Relaxed point defects in LuTa3O9 (P21/m)

Each is one defect in a periodic cell, named by the atoms that it adds and removes. Nearby atoms may have rearranged, and its site needn't be the most stable one. Unless it was free, the lattice is the bulk crystal's, which may come from another functional.

One interstitial Zn atom (Lu8O72Ta24Zn), loosely relaxed in r2SCAN:
105
Lattice="-0.3617 7.4066 8.2102 0.3617 7.4066 -8.2102 -10.3831 7.4066 0" pbc="T T T"
Ta -4.804 11.106 -8.18
O -8.387 14.37 -7.24
O -0.466 7.924 -6.425
O -5.643 10.607 -6.415
Ta -2.2 7.347 -5.723
Ta -7.404 11.135 -5.735
Ta -2.17 11.149 -5.698
Ta -7.404 14.786 -5.735
O -2.782 9.261 -5.647
O -6.69 12.961 -5.353
Lu -4.868 9.213 -4.679
Lu -9.983 16.662 -4.619
O -3.676 7.067 -4.38
O -8.867 11.437 -4.384
O -3.65 11.484 -4.387
O -8.868 14.484 -4.384
O -1.162 7.742 -3.836
O -6.343 10.764 -3.84
O -1.171 10.76 -3.821
O -6.342 15.157 -3.84
Lu -0.017 5.553 -3.587
Lu -5.205 12.96 -3.587
O -3.399 9.253 -2.889
O -8.56 9.27 -2.815
O -8.56 16.651 -2.816
O -2.061 5.554 -2.575
O -7.243 12.961 -2.567
Ta -2.654 7.47 -2.51
Ta -7.796 11.049 -2.512
Ta -2.684 11.047 -2.481
O -2.069 12.96 -2.549
Ta -7.796 14.871 -2.512
O -4.367 6.911 -1.772
O -9.575 11.609 -1.828
O -4.389 11.609 -1.791
O -9.576 14.312 -1.829
O -4.39 14.313 -1.791
O -9.558 19.031 -1.736
O -1.692 3.253 -0.978
O -1.692 7.854 -0.977
O -6.838 10.648 -0.999
O -1.695 10.673 -0.967
O -6.839 15.273 -0.999
O -6.845 7.846 -0.928
O -6.844 18.075 -0.928
O -9.841 9.202 -0.277
O -9.841 16.72 -0.277
O -4.613 9.26 -0.168
O -4.612 16.661 -0.168
Ta -10.355 11.006 -0.117
Ta -10.354 14.916 -0.116
Ta -5.165 7.411 0.029
Ta -5.23 11.102 0.049
Ta -0.043 11.142 0.015
Ta -5.229 14.821 0.048
Ta -0.043 14.78 0.015
O -5.721 5.554 0.206
O -5.77 12.961 0.16
O -0.651 12.961 0.198
O -0.437 5.554 0.253
O -8.66 11.343 0.825
O -8.66 14.578 0.825
O -3.493 4.147 0.99
O -3.492 6.961 0.989
O -3.528 11.553 0.973
O -3.528 14.369 0.973
O -8.749 18.958 0.971
O -0.781 3.231 1.768
O -6.005 7.908 1.794
O -0.781 7.877 1.768
O -6.052 10.648 1.781
O -0.828 10.591 1.785
O -6.052 15.273 1.782
Zn -9.926 12.961 2.001
Ta -2.532 7.364 2.512
Ta -2.561 11.167 2.487
Ta -7.821 11.316 2.526
Ta -7.82 14.605 2.527
O -8.323 9.281 2.589
O -3.142 9.253 2.562
O -8.322 16.64 2.589
O -1.684 5.554 2.854
O -6.781 12.961 2.876
O -1.818 12.96 2.854
Lu -5.228 9.303 3.528
Lu -10.344 16.666 3.592
O -4.012 7.029 3.822
O -4.037 11.448 3.83
O -9.271 11.366 3.935
O -9.271 14.554 3.935
O -1.532 7.754 4.389
O -6.735 10.794 4.398
O -1.524 10.772 4.374
O -6.735 15.126 4.399
Lu -5.553 12.96 4.698
Lu -0.396 5.553 4.805
O -3.76 9.262 5.32
Ta -3.045 7.467 5.728
Ta -3.016 11.045 5.7
O -7.629 12.96 5.66
Ta -8.179 11.036 5.766
Ta -8.18 14.884 5.766
O -4.728 11.604 6.438
O -9.92 14.296 6.474
O -2.057 7.841 7.243

One interstitial B atom (BLu8O72Ta24, charge +3), loosely relaxed in r2SCAN:
105
Lattice="-0.3617 7.4066 8.2102 0.3617 7.4066 -8.2102 -10.3831 7.4066 0" pbc="T T T"
Ta -4.848 11.107 -8.19
O -8.38 14.336 -7.223
O -0.464 7.916 -6.428
O -5.667 10.617 -6.409
Ta -2.203 7.346 -5.721
Ta -7.403 11.182 -5.709
Ta -2.205 11.173 -5.718
Ta -7.403 14.74 -5.709
O -2.767 9.26 -5.635
O -6.669 12.961 -5.329
Lu -4.792 9.318 -4.638
Lu -10.021 16.667 -4.619
O -3.68 7.063 -4.356
O -8.877 11.432 -4.363
O -3.673 11.452 -4.377
O -8.876 14.49 -4.363
O -1.175 7.739 -3.82
O -6.368 10.762 -3.822
O -1.161 10.781 -3.834
O -6.367 15.159 -3.821
Lu -0.023 5.557 -3.56
Lu -5.208 12.962 -3.552
O -3.37 9.267 -2.855
O -8.573 9.248 -2.849
O -8.573 16.673 -2.849
O -7.279 12.961 -2.554
O -2.053 5.554 -2.521
Ta -2.701 7.452 -2.542
Ta -7.83 11.044 -2.477
Ta -2.62 11.051 -2.475
O -2.052 12.96 -2.545
Ta -7.829 14.878 -2.477
O -4.401 6.905 -1.794
O -4.369 11.606 -1.779
O -4.369 14.315 -1.779
O -9.594 11.57 -1.745
O -9.593 14.352 -1.745
O -9.587 19.043 -1.741
O -1.729 3.225 -0.959
O -1.73 7.883 -0.958
O -1.638 10.638 -0.964
O -6.883 7.841 -0.946
O -6.895 10.687 -0.931
O -6.895 15.234 -0.93
O -6.883 18.079 -0.947
O -9.71 9.207 -0.185
O -4.651 9.256 -0.185
O -9.71 16.714 -0.185
O -4.651 16.664 -0.184
Ta -0.103 3.448 -0.096
Ta -0.105 7.659 -0.097
Ta -5.209 7.406 0.021
Ta -5.188 11.113 -0.016
Ta -0.031 11.174 0.048
Ta -0.031 14.746 0.049
Ta -5.188 14.807 -0.016
O -5.757 5.553 0.202
O -5.761 12.96 0.21
O -0.658 12.96 0.234
O -0.187 5.554 0.347
B -9.288 12.96 0.86
O -3.521 4.142 0.966
O -3.52 6.965 0.966
O -3.526 11.547 0.973
O -8.736 11.729 1.039
O -8.737 14.19 1.041
O -3.526 14.374 0.973
O -8.742 18.991 0.987
O -0.823 3.196 1.735
O -0.823 7.912 1.735
O -6.028 7.897 1.802
O -6.002 10.594 1.81
O -0.826 10.598 1.781
O -6.003 15.326 1.811
Ta -2.567 7.341 2.492
O -8.369 9.273 2.522
Ta -2.565 11.169 2.488
O -8.369 16.648 2.522
O -3.128 9.255 2.575
Ta -7.652 11.101 2.629
Ta -7.653 14.819 2.63
O -1.795 5.554 2.836
O -7.041 12.96 2.866
O -1.827 12.96 2.872
Lu -5.152 9.197 3.573
Lu -10.384 16.661 3.591
O -4.034 7.063 3.833
O -9.231 11.444 3.859
O -4.041 11.452 3.853
O -9.232 14.478 3.859
O -1.523 7.734 4.376
O -6.727 10.762 4.374
O -1.537 10.777 4.389
O -6.727 15.158 4.375
Lu -0.389 5.556 4.64
Lu -5.592 12.96 4.68
O -3.731 9.247 5.356
O -7.622 12.961 5.647
Ta -2.981 7.463 5.736
Ta -3.063 11.064 5.667
Ta -8.247 11.063 5.779
Ta -8.247 14.858 5.78
O -4.763 11.609 6.417
O -9.949 14.284 6.47
O -2 7.876 7.248

One interstitial B atom (BLu8O72Ta24, charge +1), loosely relaxed in r2SCAN:
105
Lattice="-0.3617 7.4066 8.2102 0.3617 7.4066 -8.2102 -10.3831 7.4066 0" pbc="T T T"
O -8.375 14.349 -7.23
O -0.466 7.923 -6.433
O -5.65 10.611 -6.419
Ta -2.269 11.056 -5.751
Ta -2.182 7.32 -5.717
O -2.847 9.215 -5.678
Ta -7.382 11.172 -5.723
Ta -7.382 14.748 -5.724
O -6.646 12.961 -5.332
Lu -4.851 9.23 -4.621
Lu -9.986 16.658 -4.627
O -3.65 7.045 -4.367
O -8.857 11.448 -4.363
O -3.669 11.458 -4.395
O -8.857 14.474 -4.364
O -1.164 10.778 -3.889
O -1.153 7.754 -3.835
O -6.344 10.77 -3.819
O -6.343 15.153 -3.819
Lu 0.004 5.554 -3.561
Lu -5.19 12.962 -3.557
O -3.344 9.261 -2.878
O -8.575 9.279 -2.812
O -8.575 16.642 -2.812
O -2.033 5.554 -2.567
O -7.24 12.961 -2.56
O -2.024 12.961 -2.629
Ta -2.636 7.462 -2.491
Ta -7.8 11.052 -2.488
Ta -2.611 11.063 -2.506
Ta -7.798 14.87 -2.489
O -4.368 6.912 -1.789
O -4.34 11.61 -1.786
O -4.34 14.312 -1.786
O -9.564 11.636 -1.745
O -9.564 14.286 -1.747
O -9.551 19.02 -1.747
O -1.633 3.315 -0.962
O -1.633 7.793 -0.962
O -6.836 10.675 -0.972
O -1.642 10.651 -0.989
O -6.836 15.247 -0.972
O -6.862 18.042 -0.95
O -6.863 7.879 -0.949
O -9.787 9.23 -0.166
O -4.621 9.265 -0.185
O -9.787 16.691 -0.166
O -4.621 16.656 -0.186
Ta -5.207 7.411 -0.006
Ta -10.311 10.991 -0.039
Ta -5.172 11.111 0.007
Ta -0.013 11.166 -0.001
Ta -5.172 14.81 0.007
Ta -0.012 14.756 -0.002
Ta -10.309 14.93 -0.041
Ta -5.207 18.51 -0.006
O -5.754 5.554 0.187
O -5.743 12.96 0.191
O -0.641 12.961 0.225
O -0.512 5.554 0.604
O -3.516 4.115 0.92
O -3.515 6.992 0.919
O -8.663 11.49 0.924
O -8.663 14.43 0.923
O -3.5 11.57 0.968
O -3.499 14.351 0.967
O -8.737 18.978 0.982
O -0.837 3.223 1.782
O -6.011 7.903 1.792
O -0.835 7.881 1.783
O -6.007 10.619 1.799
O -0.828 10.59 1.778
O -6.007 15.302 1.8
B -0.482 5.558 2
Ta -2.631 7.458 2.458
O -3.207 9.299 2.532
Ta -7.748 11.172 2.492
Ta -2.543 11.195 2.493
Ta -7.748 14.748 2.492
O -8.313 9.245 2.57
O -8.313 16.676 2.571
O -1.846 5.554 2.651
O -7.026 12.96 2.883
O -1.774 12.96 2.865
Lu -5.211 9.286 3.587
Lu -10.346 16.669 3.584
O -4.031 7.058 3.814
O -4.012 11.47 3.844
O -9.175 11.349 3.893
O -9.175 14.572 3.894
O -1.524 7.735 4.321
O -6.691 10.773 4.403
O -1.515 10.76 4.375
O -6.691 15.148 4.404
Lu -0.308 5.553 4.48
Lu -5.567 12.962 4.659
O -3.705 9.253 5.332
Ta -2.973 7.451 5.703
Ta -8.188 11.044 5.737
Ta -2.997 11.053 5.72
O -7.612 12.96 5.664
Ta -8.188 14.876 5.738
O -4.73 11.603 6.421
O -9.914 14.307 6.462
O -2.003 7.864 7.221

One interstitial F atom (FLu8O72Ta24, charge +1), loosely relaxed in r2SCAN:
105
Lattice="-0.3617 7.4066 8.2102 0.3617 7.4066 -8.2102 -10.3831 7.4066 0" pbc="T T T"
O -8.408 14.337 -7.222
O -0.483 7.912 -6.434
O -5.677 10.612 -6.389
Ta -2.215 7.333 -5.71
Ta -7.415 11.159 -5.703
Ta -2.24 11.154 -5.736
Ta -7.424 14.75 -5.708
O -2.802 9.246 -5.635
O -6.694 12.956 -5.335
Lu -4.849 9.249 -4.642
Lu -10.042 16.652 -4.621
O -3.686 7.053 -4.363
O -8.893 11.432 -4.356
O -3.692 11.442 -4.373
O -8.893 14.473 -4.358
O -1.179 7.741 -3.829
O -6.384 10.757 -3.821
O -1.185 10.773 -3.838
O -6.386 15.153 -3.817
Lu -0.029 5.547 -3.569
Lu -5.233 12.955 -3.562
O -3.389 9.25 -2.86
O -8.6 9.241 -2.843
O -8.61 16.651 -2.83
O -7.278 12.95 -2.562
O -2.037 5.558 -2.549
Ta -2.653 7.456 -2.483
Ta -7.854 11.042 -2.479
Ta -2.654 11.036 -2.5
O -2.081 12.957 -2.546
Ta -7.848 14.865 -2.462
O -4.385 6.909 -1.777
O -9.59 11.608 -1.755
O -4.392 11.605 -1.794
O -4.397 14.314 -1.765
O -9.588 14.311 -1.739
O -9.615 19.014 -1.75
O -6.331 17.639 -1.608
O -1.671 3.232 -0.956
O -6.899 7.818 -0.957
O -1.665 7.883 -0.971
O -1.67 10.627 -0.981
O -6.885 10.651 -0.964
O -6.898 15.183 -0.92
O -7.322 17.988 -0.559
O -9.783 9.25 -0.189
O -4.655 9.234 -0.193
F -9.818 16.659 -0.165
O -4.618 16.632 -0.071
Ta -0.012 0.043 0.005
Ta -0.007 3.646 0.009
Ta -0.096 7.249 0.024
Ta -5.211 7.422 0
Ta -5.207 11.13 -0.02
Ta -0.099 11.255 0.014
Ta -5.197 14.821 0.029
Ta -5.252 18.516 -0.007
O -5.803 5.518 0.148
O -0.672 5.52 0.207
O -5.769 12.935 0.221
O -0.676 12.986 0.207
O -3.604 4.112 0.968
O -3.564 6.933 0.983
O -3.536 11.517 0.964
O -8.781 11.587 0.99
O -3.54 14.322 0.992
O -8.78 14.398 0.968
O -8.815 18.954 1.016
O -0.856 3.189 1.777
O -6.051 7.886 1.789
O -0.858 7.895 1.77
O -6.043 10.584 1.753
O -0.858 10.587 1.76
O -6.049 15.296 1.812
Ta -2.599 7.337 2.502
Ta -7.735 11.152 2.47
Ta -2.585 11.157 2.5
Ta -7.787 14.75 2.491
O -3.168 9.245 2.577
O -8.383 9.255 2.554
O -8.371 16.656 2.58
O -1.857 5.542 2.855
O -1.829 12.949 2.863
O -7.058 12.962 2.854
Lu -5.207 9.25 3.574
Lu -10.407 16.66 3.574
O -4.065 7.062 3.85
O -4.05 11.447 3.841
O -9.231 11.43 3.898
O -9.253 14.448 3.851
O -6.74 10.791 4.268
O -1.549 7.728 4.382
O -1.535 10.765 4.372
O -6.748 15.132 4.391
Lu -0.426 5.551 4.642
Lu -5.58 12.954 4.637
O -3.759 9.26 5.363
Ta -3.03 7.466 5.735
Ta -8.239 11.061 5.671
Ta -3.005 11.053 5.739
O -7.606 12.919 5.695
Ta -8.22 14.866 5.726
O -4.671 11.673 6.456
O -9.953 14.291 6.453
O -2.04 7.858 7.248

One interstitial F atom (FLu8O72Ta24, charge +3), loosely relaxed in r2SCAN:
105
Lattice="-0.3617 7.4066 8.2102 0.3617 7.4066 -8.2102 -10.3831 7.4066 0" pbc="T T T"
O -8.388 14.288 -7.226
O -0.465 7.895 -6.444
O -5.579 10.653 -6.379
Ta -2.205 7.329 -5.739
Ta -2.14 11.145 -5.663
Ta -7.409 14.75 -5.723
O -2.77 9.256 -5.649
Ta -7.289 11.107 -5.587
O -6.696 12.951 -5.362
Lu -4.801 9.186 -4.657
Lu -10.034 16.597 -4.633
O -3.688 7.061 -4.393
O -8.869 11.462 -4.423
O -3.669 11.453 -4.374
O -8.895 14.487 -4.369
O -6.373 10.736 -3.857
O -1.18 7.718 -3.838
O -1.168 10.765 -3.83
O -6.378 15.131 -3.834
Lu -0.042 5.557 -3.591
Lu -5.222 13.007 -3.565
O -3.386 9.249 -2.869
O -8.584 9.263 -2.872
O -8.582 16.661 -2.826
O -2.075 5.538 -2.56
O -7.267 12.945 -2.578
O -2.081 12.956 -2.552
Ta -2.662 7.454 -2.49
Ta -2.707 11.058 -2.54
Ta -7.857 14.851 -2.48
Ta -7.877 11.054 -2.449
O -4.394 6.897 -1.792
O -9.595 11.604 -1.767
O -4.414 11.623 -1.809
O -4.391 14.324 -1.783
O -9.617 18.985 -1.769
O -9.588 14.292 -1.747
O -1.664 3.206 -0.983
O -6.889 7.834 -0.968
O -1.687 7.828 -0.969
O -1.744 10.631 -0.979
O -6.889 10.669 -0.964
O -6.888 15.27 -0.974
O -6.943 18.203 -0.864
O -9.752 9.236 -0.197
O -4.66 9.265 -0.2
F -9.986 16.617 -0.242
O -4.714 16.697 -0.173
Ta -0.02 3.617 0.004
Ta -0.108 7.206 0.021
Ta -10.361 7.443 -0.006
Ta -5.216 7.409 -0.003
Ta -5.189 11.115 -0.022
Ta -0.209 11.192 -0.046
Ta -5.219 14.803 0
O -7.854 17.604 0.008
Ta -5.001 3.771 0.078
O -0.677 5.474 0.22
O -5.747 5.552 0.215
O -5.788 12.963 0.19
O -0.6 12.95 0.228
O -8.57 18.711 0.736
O -8.747 11.567 0.95
O -8.772 14.411 0.946
O -3.54 14.391 0.948
O -3.398 4.201 0.967
O -3.538 6.978 0.963
O -3.534 11.555 0.962
O -0.797 3.158 1.793
O -6.044 7.905 1.785
O -0.84 7.888 1.764
O -6.026 10.601 1.773
O -0.808 10.618 1.75
O -6.043 15.301 1.787
Ta -7.736 11.145 2.425
Ta -2.587 7.343 2.49
Ta -2.592 11.16 2.497
Ta -7.774 14.73 2.477
O -8.367 9.258 2.561
O -3.14 9.255 2.567
O -8.344 16.659 2.562
O -1.832 12.947 2.845
O -1.82 5.555 2.868
O -7.058 12.939 2.862
Lu -5.195 9.232 3.576
Lu -10.386 16.653 3.551
O -4.05 7.069 3.838
O -4.049 11.442 3.831
O -9.251 11.465 3.845
O -9.249 14.476 3.828
O -1.535 7.737 4.387
O -6.742 10.745 4.39
O -1.531 10.766 4.368
O -6.737 15.132 4.367
Lu -0.43 5.618 4.642
Lu -5.585 12.963 4.643
O -3.747 9.255 5.351
Ta -8.314 11.1 5.546
O -7.627 12.945 5.648
Ta -3.013 7.472 5.739
Ta -2.995 11.039 5.705
Ta -8.203 14.882 5.713
O -4.758 11.586 6.44
O -9.939 14.297 6.437
O -2.02 7.825 7.258

One interstitial F atom (FLu8O72Ta24, atomic moments summing to 0.8 μB), loosely relaxed in r2SCAN:
105
Lattice="-0.3617 7.4066 8.2102 0.3617 7.4066 -8.2102 -10.3831 7.4066 0" pbc="T T T"
Ta -4.824 11.101 -8.2
O -8.399 14.359 -7.227
O -0.471 7.915 -6.426
O -5.653 10.608 -6.418
Ta -2.202 7.346 -5.719
Ta -7.393 11.149 -5.715
Ta -2.183 11.158 -5.716
Ta -7.408 14.784 -5.719
O -2.79 9.252 -5.645
O -6.688 12.963 -5.356
Lu -4.853 9.237 -4.672
Lu -9.996 16.661 -4.622
O -3.679 7.069 -4.365
O -3.663 11.449 -4.374
O -8.874 11.452 -4.381
O -8.88 14.481 -4.376
O -1.169 7.743 -3.828
O -6.35 10.783 -3.843
O -1.162 10.761 -3.841
O -6.366 15.147 -3.839
Lu -0.022 5.554 -3.561
Lu -5.218 12.961 -3.57
O -3.388 9.255 -2.87
O -8.575 9.275 -2.811
O -8.577 16.655 -2.826
O -2.068 5.552 -2.559
O -7.25 12.963 -2.564
O -2.04 12.951 -2.563
Ta -2.656 7.466 -2.502
Ta -2.653 11.049 -2.489
Ta -7.823 11.057 -2.495
Ta -7.84 14.866 -2.488
O -4.379 6.912 -1.778
O -9.573 11.608 -1.8
O -4.354 11.612 -1.772
O -9.581 14.29 -1.787
O -4.38 14.297 -1.777
O -9.571 19.037 -1.755
O -1.666 3.242 -0.976
O -1.669 7.862 -0.975
O -6.798 10.642 -1.033
O -1.629 10.621 -0.99
O -6.82 15.266 -1.018
O -6.853 18.072 -0.959
O -6.859 7.848 -0.944
O -9.872 9.203 -0.292
O -9.87 16.667 -0.305
O -4.622 9.255 -0.157
O -4.628 16.654 -0.161
Ta -0.022 0.018 0.002
Ta -0.064 7.315 -0.001
Ta -5.191 7.405 0.019
Ta -10.355 11.05 -0.021
Ta -5.215 11.099 0.038
Ta -0.052 11.239 0.016
Ta -5.224 14.811 0.035
O -5.744 5.549 0.203
O -0.518 5.507 0.204
O -5.787 12.954 0.181
O -0.671 12.976 0.214
O -8.598 11.213 0.77
O -8.684 14.904 0.778
O -3.511 4.134 0.974
O -3.516 6.96 0.975
O -3.52 11.549 0.967
O -3.543 14.358 0.987
O -8.741 18.894 0.95
O -0.797 3.2 1.772
O -6.022 7.905 1.791
O -0.83 7.89 1.775
O -6.065 10.638 1.788
O -0.83 10.606 1.775
O -6.078 15.288 1.781
F -9.069 13.04 2.157
Ta -2.572 7.35 2.51
Ta -2.569 11.161 2.493
Ta -7.829 11.287 2.469
Ta -7.834 14.678 2.504
O -8.32 9.279 2.598
O -3.163 9.257 2.57
O -8.311 16.663 2.645
O -1.825 5.551 2.862
O -6.837 12.973 2.877
O -1.83 12.957 2.869
Lu -5.23 9.286 3.552
Lu -10.365 16.676 3.593
O -4.047 7.05 3.835
O -4.042 11.444 3.837
O -9.244 11.375 3.897
O -9.259 14.581 3.933
O -1.54 7.748 4.382
O -6.742 10.786 4.376
O -1.53 10.768 4.381
O -6.766 15.144 4.35
Lu -0.38 5.56 4.634
Lu -5.559 12.951 4.674
O -3.754 9.252 5.342
O -7.63 12.966 5.646
Ta -3.031 7.455 5.733
Ta -8.192 11.043 5.736
Ta -3.004 11.034 5.723
Ta -8.208 14.882 5.753
O -4.733 11.597 6.438
O -9.937 14.288 6.458
O -2.073 7.821 7.261

One interstitial F atom (FLu8O72Ta24, charge +2, atomic moments summing to 0.9 μB), loosely relaxed in r2SCAN:
105
Lattice="-0.3617 7.4066 8.2102 0.3617 7.4066 -8.2102 -10.3831 7.4066 0" pbc="T T T"
O -8.406 14.333 -7.239
O -0.488 7.9 -6.437
O -5.641 10.643 -6.447
Ta -2.226 7.324 -5.722
Ta -7.404 11.158 -5.73
Ta -7.411 14.737 -5.732
O -2.793 9.257 -5.646
Ta -2.118 11.133 -5.615
O -6.681 12.947 -5.356
Lu -10.031 16.589 -4.658
Lu -4.837 9.235 -4.642
O -3.698 7.054 -4.374
O -8.88 11.431 -4.387
O -3.671 11.441 -4.362
O -8.894 14.447 -4.384
O -6.375 10.752 -3.851
O -1.186 7.721 -3.841
O -1.166 10.75 -3.813
O -6.384 15.132 -3.841
Lu -0.041 5.534 -3.586
Lu -5.228 12.957 -3.579
O -8.596 9.24 -2.859
O -3.388 9.248 -2.859
O -8.609 16.62 -2.902
O -2.06 5.541 -2.553
O -7.269 12.938 -2.574
Ta -2.66 7.449 -2.491
Ta -7.845 11.022 -2.5
Ta -2.678 11.04 -2.47
O -2.08 12.952 -2.543
Ta -7.852 14.821 -2.498
O -4.39 6.891 -1.782
O -9.577 11.603 -1.763
O -4.402 11.61 -1.784
O -4.395 14.313 -1.777
O -9.664 19.038 -1.772
O -9.589 14.304 -1.749
O -6.578 18.082 -1.159
O -1.66 3.23 -0.959
O -6.891 7.811 -0.959
O -1.67 7.858 -0.98
O -1.697 10.632 -0.954
O -6.889 10.656 -0.97
O -6.87 15.245 -0.996
O -7.7 17.571 -0.635
O -4.671 9.248 -0.198
O -9.773 9.253 -0.188
F -9.889 16.666 -0.192
O -4.643 16.68 -0.131
Ta -0.012 0.053 -0.005
Ta -0.097 7.246 0.02
Ta -5.211 7.408 0.002
Ta -10.367 11.059 -0.003
Ta -5.219 11.116 -0.013
Ta -0.139 11.267 0.047
Ta -5.208 14.809 0.007
Ta -4.93 3.772 0.146
O -5.75 5.513 0.193
O -0.657 5.512 0.219
O -5.788 12.959 0.197
O -0.694 12.998 0.213
O -8.762 14.416 0.945
O -3.346 4.242 1.002
O -3.541 6.966 0.972
O -3.557 11.54 0.97
O -8.752 11.58 0.99
O -3.546 14.362 0.961
O -8.802 18.957 0.976
O -0.793 3.169 1.805
O -6.042 7.888 1.782
O -0.847 7.901 1.766
O -6.034 10.59 1.78
O -0.865 10.604 1.767
O -6.044 15.307 1.788
Ta -2.587 7.339 2.5
O -8.366 9.246 2.549
Ta -7.732 11.142 2.476
Ta -2.617 11.155 2.505
Ta -7.776 14.74 2.482
O -3.167 9.246 2.581
O -8.341 16.66 2.557
O -1.814 5.558 2.892
O -7.054 12.949 2.869
O -1.849 12.943 2.858
Lu -5.212 9.233 3.591
Lu -10.389 16.656 3.559
O -4.056 7.057 3.841
O -9.252 14.47 3.829
O -9.259 11.437 3.877
O -4.065 11.438 3.852
O -1.542 7.743 4.388
O -6.771 10.751 4.355
O -1.533 10.762 4.373
O -6.74 15.125 4.386
Lu -0.419 5.608 4.663
Lu -5.604 12.935 4.67
O -3.756 9.253 5.358
Ta -8.362 11.047 5.615
Ta -3.025 7.463 5.734
Ta -2.988 11.033 5.728
O -7.668 12.921 5.671
Ta -8.208 14.856 5.721
O -9.959 14.311 6.445
O -4.703 11.606 6.475
O -2.042 7.868 7.246
